Relaxed structures from a DFT study of a Ga dangling bond (backed by three N) near the interface of SiO2 on the polar faces of GaN

They can include metastable forms and reference structures, such as a clean host or a free molecule. Learned potentials proposed many of the starting structures, and made any amorphous part.

A reaction's end (Ga79H7N75O73Si33, charge +1), relaxed in r2SCAN:
267
Lattice="11.4786 0 0 -0.4415 11.4701 0 0.483 -0.349 25.1699" pbc="T T T"
N 2.291 8.86 0.438
N 8.447 7.213 0.517
N 4.58 11.126 0.6
N 9.37 4.193 0.701
N 6.239 4.892 0.745
N 3.212 5.744 0.716
N 0.108 6.491 0.717
N 5.4 8.023 0.687
N 1.878 0.474 0.843
N 0.999 3.479 0.848
N 10.698 9.573 0.825
N 7.708 10.365 0.843
N 10.303 1.198 0.907
N 7.186 1.935 0.896
N 4.099 2.732 0.965
Ga 4.062 9.359 1.216
Ga 3.707 0.893 1.35
Ga 8.004 5.441 1.269
Ga 1.87 7.072 1.265
Ga 10.243 7.745 1.254
Ga 7.186 8.559 1.327
Ga 1.017 10.102 1.316
Ga 6.745 0.124 1.382
Ga 8.966 2.441 1.435
Ga 2.752 4.005 1.434
Ga 11.112 4.749 1.361
Ga 4.987 6.213 1.37
Ga 0.553 1.714 1.499
Ga 5.869 3.196 1.522
Ga 9.442 10.898 1.492
N 10.241 7.781 3.246
N 4.081 9.323 3.22
N 6.74 0.125 3.345
N 3.667 0.895 3.332
N 11.136 4.729 3.321
N 8.049 5.5 3.26
N 4.976 6.261 3.314
N 1.887 7.051 3.251
N 7.179 8.541 3.281
N 1.011 10.076 3.281
N 0.573 1.683 3.421
N 8.941 2.443 3.39
N 5.857 3.196 3.438
N 2.756 3.983 3.37
N 9.407 10.85 3.418
Ga 3.205 5.775 3.945
Ga 0.109 6.527 3.901
Ga 8.496 7.266 3.934
Ga 5.403 8.055 3.919
Ga 2.338 8.82 3.926
Ga 10.732 9.544 3.943
Ga 1.901 0.381 3.962
Ga 10.277 1.174 4.02
Ga 7.18 1.904 4.006
Ga 4.073 2.684 3.998
Ga 0.989 3.479 3.994
Ga 9.365 4.245 3.961
Ga 6.305 5.001 3.977
Ga 7.625 10.32 3.967
Ga 4.533 11.083 3.957
N 1.887 0.378 5.921
N 7.166 1.912 5.947
N 0.989 3.46 5.931
N 9.364 4.243 5.917
N 6.297 4.999 5.929
N 3.22 5.761 5.897
N 0.119 6.52 5.881
N 8.497 7.275 5.903
N 5.417 8.048 5.898
N 2.342 8.825 5.895
N 10.739 9.554 5.903
N 7.627 10.32 5.928
N 4.537 11.086 5.927
N 10.277 1.16 5.971
N 4.069 2.69 5.954
Ga 3.644 0.89 6.55
Ga 8.931 2.449 6.533
Ga 5.851 3.213 6.55
Ga 2.743 3.99 6.549
Ga 11.139 4.73 6.527
Ga 1.898 7.035 6.5
Ga 10.262 7.787 6.533
Ga 9.406 10.816 6.54
Ga 6.748 0.125 6.563
Ga 0.585 1.668 6.558
Ga 8.047 5.506 6.585
Ga 4.977 6.269 6.563
Ga 7.181 8.544 6.564
Ga 4.103 9.307 6.567
Ga 1.008 10.076 6.567
N 1.924 7.034 8.438
N 6.76 0.128 8.527
N 3.638 0.892 8.511
N 0.599 1.657 8.522
N 8.916 2.445 8.466
N 5.839 3.217 8.506
N 2.714 3.999 8.499
N 11.135 4.708 8.479
N 4.986 6.262 8.537
N 10.258 7.787 8.497
N 7.193 8.547 8.539
N 9.427 10.801 8.497
N 8.029 5.5 8.558
N 4.12 9.304 8.555
N 1.012 10.079 8.555
Ga 10.26 1.163 9.011
Ga 0.154 6.512 8.998
Ga 7.161 1.937 9.126
Ga 4.046 2.717 9.057
Ga 9.366 4.21 9.124
Ga 2.328 8.784 9.139
Ga 4.543 11.122 9.116
Ga 1.899 0.385 9.213
Ga 0.969 3.448 9.171
Ga 6.265 4.973 9.227
Ga 3.214 5.76 9.162
Ga 8.506 7.273 9.195
Ga 5.457 8.017 9.195
Ga 10.74 9.536 9.197
Ga 7.668 10.331 9.165
N 10.226 1.172 10.894
N 0.223 6.512 10.875
N 3.984 2.746 10.953
N 7.123 1.944 11.08
N 9.352 4.194 11.069
N 3.234 5.747 11.101
N 2.366 8.777 11.108
N 7.734 10.355 11.122
N 4.532 11.138 11.111
N 0.896 3.417 11.204
N 8.507 7.257 11.187
N 5.482 8.038 11.232
N 10.787 9.478 11.249
N 1.921 0.391 11.286
N 6.22 4.943 11.254
Ga 4.126 9.329 11.471
Ga 11.097 4.824 11.597
Ga 6.797 0.15 11.7
Ga 3.736 1.026 11.712
Ga 0.427 1.562 11.693
Ga 8.918 2.404 11.667
Ga 5.723 3.108 11.719
Ga 1.897 6.978 11.747
Ga 10.343 7.595 11.657
Ga 9.532 10.897 11.676
Ga 2.71 3.978 11.766
Ga 8.021 5.435 11.773
Ga 4.931 6.256 11.921
Ga 7.27 8.61 11.89
Ga 1.084 10.026 11.916
O 10.661 6.007 13.075
O 10.959 0.312 13.191
O 4.899 2.077 13.219
H 2.673 3.952 13.304
H 1.713 6.814 13.287
O 6.642 -0.14 13.45
O 8.95 1.996 13.439
O 8.193 5.289 13.568
O 7.361 8.932 13.69
O 1.462 9.73 13.665
O 4.806 6.34 13.786
Si 9.614 5.566 14.248
Si 9.823 0.915 14.252
H 2.136 5.759 14.407
Si 7.06 10.363 14.402
O 8.492 11.112 14.748
Si 5.004 2.445 14.809
O 6.09 3.659 14.902
O 3.222 8.122 14.9
Si 2.382 9.531 14.95
O 10.16 4.248 14.994
O 3.525 10.689 14.966
Si 4.039 6.769 15.111
O 2.692 5.563 15.204
O 3.552 2.993 15.324
O 9.634 6.821 15.273
O 10.585 1.661 15.476
O 0.982 3.478 15.723
O 6.083 10.246 15.709
O 5.419 1.223 15.766
Si 2.474 3.986 15.94
Si 10.869 3.178 15.96
O 7.371 5.857 16.049
Si 4.73 11.098 15.988
Si 6.813 4.318 16.195
O 1.546 9.53 16.314
Si 8.541 6.949 16.446
O 4.74 6.702 16.565
O 7.946 3.301 16.718
O 8.197 8.523 16.661
O 10.512 9.867 16.857
O 5.667 4.425 17.349
O 2.719 4.352 17.441
O 10.373 3.327 17.505
Si 0.498 9.584 17.523
Si 9.031 9.654 17.495
O 4.225 10.793 17.489
O 8.123 10.98 17.68
Si 5.31 5.906 17.916
O 9.151 6.465 17.865
Si 8.837 3.197 18.081
O 0.525 8.159 18.315
O 0.925 10.79 18.532
O 6.643 6.449 18.689
O 8.574 1.817 18.849
Si 2.783 4.919 18.949
Si 4.883 -0.194 19.025
Si 8.015 0.309 19
O 4.123 5.836 19.001
O 9.381 9.193 19.015
O 6.424 0.267 19.129
O 8.378 4.37 19.108
Si 8.178 5.981 19.074
O 1.481 5.817 19.233
O 3.99 1.139 19.268
Si 0.998 7.316 19.622
O 2.904 3.62 19.858
O 4.045 10.035 20.01
Si 1.201 -0.141 20.065
O 2.284 8.058 20.247
O 1.643 1.403 20.274
Si 3.129 2.081 20.275
O 8.148 11.069 20.343
Si 9.437 10.101 20.368
O 8.627 6.633 20.465
O 10.7 11.1 20.476
O 11.248 7.141 20.675
Si 2.887 9.384 20.957
O 1.699 10.477 21.057
Si 9.787 7.371 21.326
O 9.494 8.956 21.489
O 3.961 2.212 21.647
O 5.331 0.044 22.323
O 3.253 8.937 22.478
Si 4.824 1.487 22.797
O 9.668 6.755 22.84
O 5.73 8.963 23.402
O 4.915 4.474 23.5
O 11.061 4.588 23.538
O 1.124 7.648 23.501
O 6.043 2.243 23.561
O 9.766 2.23 23.616
O 8.361 4.424 23.631
O 2.323 5.045 23.552
O 1.107 1.19 23.722
O 6.969 6.564 23.653
O 7.778 -0.246 23.797
O 4.271 6.914 23.8
O 8.316 8.636 23.829
Si 2.287 8.704 23.784
Ga 5.59 10.704 23.771
O 9.902 10.655 23.822
O 3.682 1.053 23.934
Ga 0.758 5.899 23.927
Si 8.522 7.05 23.949
O 1.639 10.204 23.868
Si 9.786 3.77 24.045
Ga 6.6 4.01 23.963
Ga 10.844 0.896 24.102
Si 3.771 5.385 24.087
Si 5.73 7.563 24.085
Si 8.435 10.171 24.241
Si 2.302 0.285 24.251
H 7.642 1.554 25.039
H 1.491 3.076 24.994
H 11.125 9.345 24.978
H 4.66 2.406 25.12

A reaction's end (Ga79H7N75O73Si33, charge +1), relaxed in r2SCAN:
267
Lattice="11.4786 0 0 -0.4415 11.4701 0 0.483 -0.349 25.1699" pbc="T T T"
N 2.299 8.861 0.442
N 8.455 7.215 0.516
N 4.59 11.126 0.608
N 9.377 4.196 0.708
N 3.217 5.747 0.725
N 0.113 6.495 0.723
N 5.406 8.024 0.694
N 6.244 4.895 0.752
N 10.706 9.576 0.832
N 7.718 10.366 0.848
N 1.884 0.475 0.851
N 10.31 1.201 0.911
N 7.192 1.939 0.902
N 1.005 3.483 0.856
N 4.104 2.737 0.971
Ga 4.068 9.361 1.218
Ga 3.714 0.896 1.347
Ga 8.009 5.445 1.268
Ga 1.875 7.076 1.267
Ga 10.248 7.748 1.255
Ga 7.194 8.561 1.325
Ga 1.026 10.103 1.318
Ga 6.754 0.126 1.384
Ga 8.972 2.444 1.437
Ga 2.757 4.011 1.441
Ga 11.117 4.754 1.364
Ga 4.992 6.215 1.375
Ga 0.559 1.717 1.5
Ga 5.875 3.199 1.526
Ga 9.45 10.902 1.495
N 4.085 9.33 3.227
N 6.747 0.132 3.349
N 3.673 0.903 3.335
N 11.141 4.737 3.329
N 8.053 5.508 3.263
N 4.98 6.268 3.322
N 1.892 7.059 3.259
N 10.246 7.787 3.252
N 7.184 8.548 3.284
N 1.017 10.082 3.287
N 0.578 1.691 3.425
N 8.946 2.45 3.394
N 5.863 3.203 3.444
N 2.761 3.991 3.379
N 9.412 10.857 3.423
Ga 0.115 6.535 3.905
Ga 8.501 7.273 3.935
Ga 5.408 8.062 3.919
Ga 2.343 8.828 3.931
Ga 10.737 9.553 3.944
Ga 1.907 0.39 3.961
Ga 10.283 1.182 4.022
Ga 7.185 1.911 4.008
Ga 4.078 2.691 4
Ga 0.993 3.486 3.997
Ga 9.369 4.252 3.962
Ga 6.31 5.008 3.978
Ga 3.209 5.784 3.95
Ga 7.63 10.327 3.968
Ga 4.539 11.092 3.956
N 1.891 0.391 5.923
N 0.992 3.471 5.936
N 9.367 4.253 5.921
N 6.3 5.01 5.934
N 3.223 5.773 5.909
N 0.124 6.532 5.893
N 8.5 7.285 5.907
N 5.421 8.059 5.902
N 2.345 8.836 5.907
N 10.742 9.566 5.906
N 7.63 10.331 5.931
N 4.541 11.1 5.929
N 10.282 1.172 5.976
N 7.17 1.924 5.95
N 4.073 2.702 5.958
Ga 8.934 2.459 6.535
Ga 11.142 4.738 6.527
Ga 1.902 7.047 6.509
Ga 10.263 7.801 6.531
Ga 9.408 10.829 6.541
Ga 6.752 0.137 6.565
Ga 3.647 0.901 6.553
Ga 0.589 1.68 6.562
Ga 5.855 3.223 6.553
Ga 2.747 3.999 6.55
Ga 8.05 5.516 6.587
Ga 4.983 6.28 6.565
Ga 7.184 8.556 6.566
Ga 4.112 9.322 6.565
Ga 1.009 10.094 6.565
N 6.763 0.143 8.53
N 3.639 0.906 8.515
N 0.603 1.674 8.529
N 8.918 2.458 8.469
N 5.842 3.231 8.509
N 2.716 4.011 8.504
N 11.138 4.721 8.485
N 4.991 6.276 8.544
N 1.926 7.053 8.466
N 10.256 7.806 8.499
N 7.192 8.562 8.541
N 9.429 10.817 8.499
N 8.031 5.513 8.56
N 4.13 9.324 8.555
N 1.01 10.106 8.558
Ga 10.264 1.179 9.015
Ga 0.138 6.524 8.98
Ga 7.163 1.951 9.132
Ga 4.051 2.729 9.065
Ga 9.366 4.22 9.126
Ga 2.34 8.832 9.11
Ga 4.547 11.143 9.126
Ga 1.904 0.41 9.229
Ga 0.972 3.461 9.182
Ga 6.268 4.983 9.236
Ga 3.23 5.759 9.151
Ga 8.502 7.288 9.192
Ga 5.459 8.033 9.206
Ga 10.739 9.556 9.199
Ga 7.669 10.346 9.168
N 10.229 1.19 10.896
N 0.2 6.531 10.879
N 3.982 2.771 10.954
N 7.121 1.96 11.087
N 9.352 4.208 11.07
N 3.231 5.764 11.125
N 2.373 8.833 11.111
N 7.735 10.369 11.121
N 4.531 11.162 11.114
N 0.897 3.436 11.214
N 8.502 7.27 11.18
N 5.48 8.052 11.239
N 1.928 0.417 11.305
N 6.214 4.958 11.258
N 10.786 9.496 11.252
Ga 1.909 7.034 11.483
Ga 4.15 9.361 11.5
Ga 11.089 4.823 11.614
Ga 6.8 0.166 11.713
Ga 0.423 1.577 11.716
Ga 8.916 2.416 11.674
Ga 5.719 3.121 11.733
Ga 10.318 7.627 11.665
Ga 9.525 10.918 11.683
Ga 3.751 1.057 11.755
Ga 2.709 3.977 11.807
Ga 8.015 5.449 11.769
Ga 7.27 8.625 11.896
Ga 1.067 10.071 11.943
Ga 4.943 6.271 11.975
O 10.689 6.027 13.083
O 10.966 0.325 13.187
O 4.877 2.035 13.205
H 2.714 3.973 13.332
H 1.196 6.686 13.329
O 8.937 1.98 13.434
O 6.192 11.278 13.445
H 1.821 7.104 13.503
O 8.214 5.311 13.551
O 7.406 8.918 13.69
O 1.43 9.687 13.671
O 4.81 6.34 13.795
Si 9.824 0.919 14.261
Si 9.627 5.566 14.257
Si 7.073 10.339 14.411
O 8.5 11.106 14.737
Si 4.963 2.412 14.813
O 3.111 8.009 14.811
O 6.068 3.619 14.865
Si 2.377 9.461 14.947
O 3.555 10.585 14.941
O 10.146 4.226 14.963
Si 3.945 6.642 15.128
O 3.512 2.903 15.328
O 2.814 5.468 15.309
O 9.649 6.816 15.281
O 10.583 1.663 15.476
O 5.418 1.171 15.728
O 0.982 3.486 15.684
O 6.102 10.219 15.717
Si 10.894 3.187 15.949
Si 2.493 4.003 15.94
O 7.378 5.84 16.011
Si 4.732 11.053 15.977
Si 6.783 4.313 16.155
O 1.561 9.511 16.319
Si 8.53 6.938 16.436
O 4.774 6.803 16.538
O 8.202 8.517 16.642
O 7.904 3.295 16.702
O 10.521 9.853 16.845
O 5.612 4.454 17.273
O 10.348 3.342 17.479
O 2.631 4.11 17.518
Si 0.503 9.567 17.522
Si 9.038 9.642 17.481
O 4.207 10.783 17.478
O 8.132 10.97 17.662
Si 5.271 5.938 17.856
O 9.121 6.458 17.861
Si 8.814 3.196 18.053
O 0.522 8.143 18.311
O 0.926 10.776 18.53
O 6.608 6.43 18.672
O 8.562 1.81 18.821
Si 2.752 4.858 18.929
O 4.064 5.819 18.914
Si 4.872 -0.197 19.013
Si 8.012 0.3 18.976
O 9.384 9.184 19.002
O 6.421 0.242 19.107
O 8.349 4.358 19.092
Si 8.14 5.968 19.062
O 1.459 5.785 19.212
O 3.999 1.147 19.272
Si 0.993 7.284 19.608
O 2.919 3.645 19.958
O 4.025 10.033 20
Si 1.2 -0.15 20.06
O 2.272 8.032 20.247
O 1.652 1.39 20.274
Si 3.134 2.085 20.286
O 8.146 11.065 20.323
Si 9.434 10.095 20.353
O 8.6 6.622 20.454
O 10.696 11.096 20.469
O 11.234 7.122 20.661
Si 2.873 9.366 20.944
O 1.681 10.454 21.058
Si 9.771 7.36 21.302
O 9.482 8.947 21.474
O 3.964 2.182 21.666
O 5.351 0.034 22.331
O 3.25 8.929 22.469
Si 4.837 1.473 22.806
O 9.659 6.75 22.824
O 5.733 8.96 23.41
O 4.917 4.467 23.515
O 11.063 4.592 23.547
O 1.122 7.651 23.511
O 6.052 2.236 23.574
O 9.774 2.23 23.626
O 8.364 4.42 23.64
O 2.325 5.042 23.568
O 1.121 1.194 23.733
O 6.972 6.563 23.66
O 7.79 -0.243 23.808
O 4.275 6.911 23.806
O 8.323 8.637 23.833
Si 2.292 8.704 23.778
Ga 5.604 10.7 23.778
O 9.916 10.653 23.829
Ga 0.761 5.902 23.927
Si 8.528 7.051 23.942
O 1.645 10.203 23.876
O 3.703 1.035 23.953
Si 9.791 3.771 24.05
Ga 6.604 4.004 23.966
Ga 10.856 0.896 24.102
Si 3.775 5.383 24.095
Si 5.734 7.56 24.09
Si 8.448 10.172 24.244
Si 2.313 0.283 24.258
H 7.646 1.558 25.045
H 1.499 3.083 25.001
H 11.133 9.348 24.985
H 4.665 2.415 25.125

A reaction's end (Ga79H7N75O73Si33, charge +1), relaxed in HSE06:
267
Lattice="11.4786 0 0 -0.4415 11.4701 0 0.483 -0.349 25.1699" pbc="T T T"
N 2.3 8.874 0.45
N 8.457 7.233 0.518
N 4.592 11.139 0.611
N 9.378 4.213 0.713
N 3.22 5.761 0.726
N 0.115 6.508 0.73
N 5.409 8.038 0.698
N 6.245 4.909 0.753
N 10.709 9.591 0.836
N 1.889 0.487 0.858
N 10.31 1.216 0.917
N 7.193 1.953 0.904
N 1.007 3.499 0.86
N 7.719 10.374 0.853
N 4.106 2.751 0.971
Ga 4.07 9.375 1.218
Ga 3.72 0.911 1.347
Ga 8.009 5.462 1.265
Ga 1.877 7.089 1.268
Ga 10.252 7.764 1.257
Ga 7.196 8.572 1.327
Ga 1.027 10.117 1.321
Ga 6.756 0.14 1.379
Ga 8.972 2.461 1.435
Ga 2.76 4.025 1.441
Ga 11.119 4.768 1.367
Ga 4.994 6.229 1.373
Ga 0.562 1.733 1.496
Ga 5.875 3.214 1.524
Ga 9.453 10.916 1.493
N 4.085 9.347 3.224
N 6.746 0.152 3.344
N 3.678 0.922 3.332
N 11.142 4.757 3.329
N 8.054 5.529 3.263
N 4.979 6.286 3.318
N 1.892 7.076 3.256
N 10.246 7.806 3.253
N 7.184 8.564 3.284
N 1.018 10.099 3.288
N 0.58 1.712 3.42
N 8.946 2.472 3.391
N 5.864 3.223 3.439
N 2.763 4.011 3.377
N 9.413 10.875 3.421
Ga 1.911 0.41 3.949
Ga 3.209 5.805 3.948
Ga 0.115 6.555 3.902
Ga 8.503 7.293 3.934
Ga 5.406 8.079 3.916
Ga 2.345 8.842 3.927
Ga 10.737 9.57 3.942
Ga 10.284 1.204 4.007
Ga 7.185 1.931 3.999
Ga 4.081 2.711 3.994
Ga 0.995 3.507 3.994
Ga 9.37 4.273 3.957
Ga 6.309 5.029 3.972
Ga 7.628 10.347 3.957
Ga 4.54 11.109 3.951
N 1.897 0.415 5.906
N 7.168 1.947 5.94
N 4.077 2.726 5.949
N 0.993 3.497 5.932
N 9.37 4.279 5.917
N 6.297 5.035 5.926
N 3.219 5.801 5.904
N 0.12 6.556 5.888
N 8.502 7.311 5.91
N 5.416 8.079 5.896
N 2.346 8.849 5.898
N 10.742 9.588 5.907
N 7.624 10.356 5.916
N 4.54 11.118 5.923
N 10.281 1.2 5.957
Ga 3.651 0.927 6.539
Ga 0.591 1.699 6.538
Ga 8.933 2.484 6.516
Ga 5.857 3.248 6.544
Ga 2.753 4.025 6.539
Ga 11.145 4.768 6.525
Ga 1.893 7.066 6.515
Ga 10.268 7.821 6.534
Ga 7.175 8.584 6.547
Ga 1.022 10.116 6.542
Ga 9.401 10.86 6.51
Ga 6.748 0.163 6.553
Ga 8.046 5.538 6.573
Ga 4.977 6.302 6.564
Ga 4.106 9.341 6.563
N 8.915 2.489 8.449
N 6.757 0.174 8.517
N 3.648 0.938 8.497
N 0.606 1.688 8.499
N 5.85 3.261 8.501
N 2.728 4.042 8.484
N 11.144 4.753 8.486
N 8.027 5.537 8.548
N 4.981 6.3 8.539
N 1.9 7.069 8.467
N 10.259 7.838 8.523
N 7.176 8.597 8.52
N 1.032 10.133 8.521
N 9.413 10.864 8.463
N 4.114 9.343 8.551
Ga 10.264 1.218 8.986
Ga 4.059 2.76 9.047
Ga 0.142 6.542 9.038
Ga 7.166 1.979 9.122
Ga 0.992 3.475 9.135
Ga 9.368 4.245 9.101
Ga 8.471 7.317 9.14
Ga 2.323 8.829 9.133
Ga 10.752 9.639 9.113
Ga 7.662 10.379 9.143
Ga 4.543 11.164 9.109
Ga 1.918 0.431 9.199
Ga 6.261 5.014 9.231
Ga 3.21 5.798 9.171
Ga 5.445 8.056 9.195
N 10.235 1.24 10.868
N 4.006 2.8 10.935
N 9.365 4.231 11.044
N 0.127 6.556 10.979
N 7.136 1.989 11.081
N 0.927 3.436 11.136
N 3.202 5.802 11.105
N 8.48 7.325 11.149
N 2.35 8.824 11.096
N 10.805 9.62 11.146
N 7.734 10.404 11.095
N 4.529 11.179 11.096
N 5.463 8.079 11.223
N 1.948 0.441 11.273
N 6.238 4.997 11.266
Ga 10.28 7.827 11.367
Ga 11.117 4.781 11.548
Ga 4.113 9.374 11.459
Ga 0.45 1.598 11.646
Ga 9.517 10.977 11.64
Ga 6.79 0.191 11.687
Ga 3.762 1.09 11.725
Ga 8.926 2.442 11.671
Ga 5.732 3.153 11.72
Ga 8.053 5.491 11.732
Ga 2.72 4.015 11.765
Ga 1.881 7.042 11.777
Ga 7.234 8.672 11.873
Ga 1.098 10.092 11.92
Ga 4.907 6.293 11.956
O 10.962 0.301 13.143
O 4.883 2.077 13.191
H 2.659 3.948 13.295
H 1.635 6.908 13.307
O 6.649 -0.122 13.428
O 9.042 2.035 13.438
O 11.096 5.381 13.417
O 8.474 5.308 13.469
H 0.425 5.869 13.678
O 7.373 8.968 13.66
O 1.449 9.717 13.653
O 4.769 6.321 13.782
Si 9.866 0.908 14.244
Si 9.729 5.361 14.414
Si 7.061 10.387 14.387
O 8.494 11.131 14.713
Si 4.956 2.419 14.804
O 6.118 3.572 14.901
O 3.149 8.033 14.89
Si 2.372 9.453 14.938
O 3.537 10.591 14.942
Si 3.915 6.628 15.121
O 3.498 2.935 15.282
O 9.945 4.074 15.302
O 2.754 5.475 15.312
O 9.785 6.708 15.304
O 10.665 1.562 15.487
O 5.363 1.174 15.728
O 6.096 10.255 15.694
O 0.939 3.497 15.763
Si 2.475 4.003 15.939
O 7.505 5.711 15.991
Si 4.709 11.054 15.972
Si 10.897 3.045 16.097
Si 6.838 4.216 16.211
O 1.525 9.509 16.294
Si 8.625 6.838 16.445
O 4.795 6.714 16.517
O 8.266 8.41 16.633
O 7.891 3.162 16.818
O 10.508 9.825 16.867
O 5.659 4.404 17.3
O 2.692 4.081 17.507
Si 0.502 9.551 17.517
Si 9.036 9.568 17.498
O 4.2 10.767 17.474
O 10.367 3.094 17.636
O 8.103 10.874 17.704
Si 5.298 5.888 17.849
O 9.176 6.357 17.882
Si 8.808 3.068 18.161
O 0.542 8.134 18.321
O 0.924 10.767 18.514
O 6.652 6.376 18.646
O 8.513 1.705 18.944
Si 2.779 4.827 18.919
O 4.102 5.774 18.921
Si 4.843 -0.24 19.016
Si 7.981 0.188 19.03
O 9.387 9.104 19.012
O 8.376 4.286 19.147
Si 8.168 5.895 19.074
O 6.396 0.143 19.151
O 1.484 5.758 19.163
O 3.996 1.118 19.278
Si 1.001 7.239 19.597
O 2.9 3.609 19.946
Si 1.18 -0.182 20.047
O 3.971 9.998 19.996
O 1.656 1.344 20.29
Si 3.128 2.055 20.286
O 2.271 7.967 20.272
Si 9.443 10.027 20.353
O 8.115 10.933 20.363
O 10.665 11.077 20.422
O 8.613 6.575 20.458
O 11.244 7.035 20.645
Si 2.837 9.322 20.947
O 1.62 10.38 21.041
Si 9.793 7.302 21.3
O 9.553 8.892 21.476
O 3.958 2.175 21.661
O 5.355 0.049 22.344
O 3.234 8.923 22.474
Si 4.834 1.484 22.808
O 9.655 6.732 22.833
O 5.736 8.971 23.419
O 4.928 4.502 23.511
O 1.118 7.663 23.536
O 9.783 2.248 23.635
O 6.036 2.26 23.574
O 11.069 4.601 23.561
O 2.335 5.063 23.573
O 8.366 4.428 23.652
O 6.978 6.581 23.668
O 7.792 -0.235 23.827
O 1.124 1.2 23.752
O 4.278 6.933 23.82
Si 2.289 8.712 23.793
O 8.335 8.65 23.826
Ga 5.609 10.71 23.781
O 9.914 10.668 23.845
Ga 0.769 5.91 23.936
Si 8.531 7.065 23.945
O 1.659 10.216 23.885
O 3.703 1.047 23.957
Ga 6.605 4.02 23.965
Ga 10.857 0.909 24.107
Si 9.794 3.786 24.057
Si 3.782 5.405 24.098
Si 5.74 7.574 24.097
Si 2.318 0.294 24.268
Si 8.45 10.18 24.253
H 7.648 1.571 25.049
H 1.5 3.099 25.007
H 11.136 9.363 24.991
H 4.666 2.423 25.126
